Relaxed surfaces of Re6AlTi3 (Amm2)

Miller indices refer to the conventional cell with roughly a = 4.4 Å, b = 4.4 Å, c = 15.5 Å. A slab's termination, or an adsorbate's site, needn't be the most stable one. Unless it was free, the lattice is the bulk crystal's, which may come from another functional.

A (001) slab (2 Al, 12 Re and 6 Ti atoms), relaxed in PBEsol with the first 8 atoms held:
20
Lattice="4.3229 0 0 0 4.3245 0 0 0 28.6127" pbc="T T F"
Re 2.161 0 11.935
Re 0 2.162 11.929
Ti 0 0 13.47
Al 2.161 2.162 13.469
Re 2.161 0 15.143
Re 0 2.162 15.149
Re 0 0 16.617
Re 2.161 2.162 16.605
Re 0 0 7.446
Re 2.161 2.162 7.444
Re 2.161 0 8.798
Re 0 2.162 8.797
Ti 0 0 10.475
Ti 2.161 2.162 10.493
Ti 2.161 0 18.252
Ti 0 2.162 18.252
Re 0 0 19.761
Re 2.161 2.162 19.754
Ti 2.161 0 21.214
Al 0 2.162 21.192

A (100) slab (3 Al, 18 Re and 9 Ti atoms), relaxed in PBEsol with the first 10 atoms held:
30
Lattice="4.3229 0 0 2.1614 7.7932 0 0 0 25.5112" pbc="T T F"
Ti 2.161 1.478 11.674
Re 4.323 3.151 11.674
Re 2.161 4.625 11.674
Ti 4.323 6.261 11.674
Re 2.161 7.736 11.674
Al 4.323 1.477 13.837
Re 2.161 3.157 13.837
Re 4.323 4.613 13.837
Ti 2.161 6.281 13.837
Re 4.323 7.73 13.837
Ti 4.323 6.211 7.265
Re 2.161 7.7 7.339
Ti 2.161 1.444 7.436
Re 2.161 4.552 7.44
Re 4.323 3.189 7.477
Al 4.323 1.448 9.525
Re 2.161 3.137 9.538
Re 4.323 4.636 9.527
Ti 2.161 6.273 9.468
Re 4.323 7.712 9.493
Ti 2.161 1.459 15.987
Re 4.323 3.149 15.98
Re 2.161 4.646 15.989
Ti 4.323 6.263 16.045
Re 2.161 7.718 16.035
Re 2.161 3.202 18.027
Re 2.161 0.018 18.106
Re 4.323 4.551 18.072
Ti 2.161 6.32 18.246
Al 4.323 1.542 18.254

A (115) slab (5 Al, 30 Re and 15 Ti atoms), relaxed in PBEsol with the first 10 atoms held:
50
Lattice="6.1146 0 0 -1.5258 10.9157 0 0 0 23.52" pbc="T T F"
Re 1.527 0.083 11.729
Re 4.584 0.091 11.737
Re 4.585 4.449 11.728
Re 1.528 4.453 11.733
Ti 0 6.619 11.716
Al 3.057 6.619 11.715
Ti -0.001 2.343 11.805
Ti 3.056 2.329 11.791
Re 1.529 8.888 11.8
Re 4.587 8.884 11.796
Al 4.583 0.115 7.201
Ti 3.058 6.594 7.365
Ti 0 6.718 7.391
Re 1.678 8.804 7.445
Re 4.437 8.798 7.444
Ti -0.002 10.844 7.4
Re -0.001 2.274 7.538
Re 3.058 2.292 7.538
Re 1.517 4.348 7.473
Re 4.599 4.352 7.498
Re 1.535 6.624 9.518
Re 4.582 6.623 9.522
Al 0.001 8.742 9.539
Re 0.002 0.081 9.608
Re 3.054 0.077 9.604
Re 1.53 2.212 9.579
Re 4.583 2.19 9.582
Ti 0.003 4.494 9.595
Ti 3.056 4.501 9.608
Ti 3.06 8.752 9.592
Re 1.53 2.3 13.92
Re 4.584 2.305 13.925
Al 0 4.479 13.87
Ti 3.057 4.469 13.872
Re 1.534 6.773 13.946
Re 4.581 6.772 13.945
Re -0.003 8.883 13.94
Re 3.061 8.894 13.948
Ti -0.001 0.178 13.986
Ti 3.058 0.19 13.997
Re 1.554 0.118 16.044
Re 4.555 0.1 16.043
Ti 0.003 2.391 16.032
Re 1.591 4.681 16.012
Re 4.524 4.685 16.012
Re 0.002 6.698 16.006
Re 3.056 6.751 16.004
Al 3.058 2.392 16.164
Ti 1.513 8.927 16.219
Ti 4.593 8.93 16.248
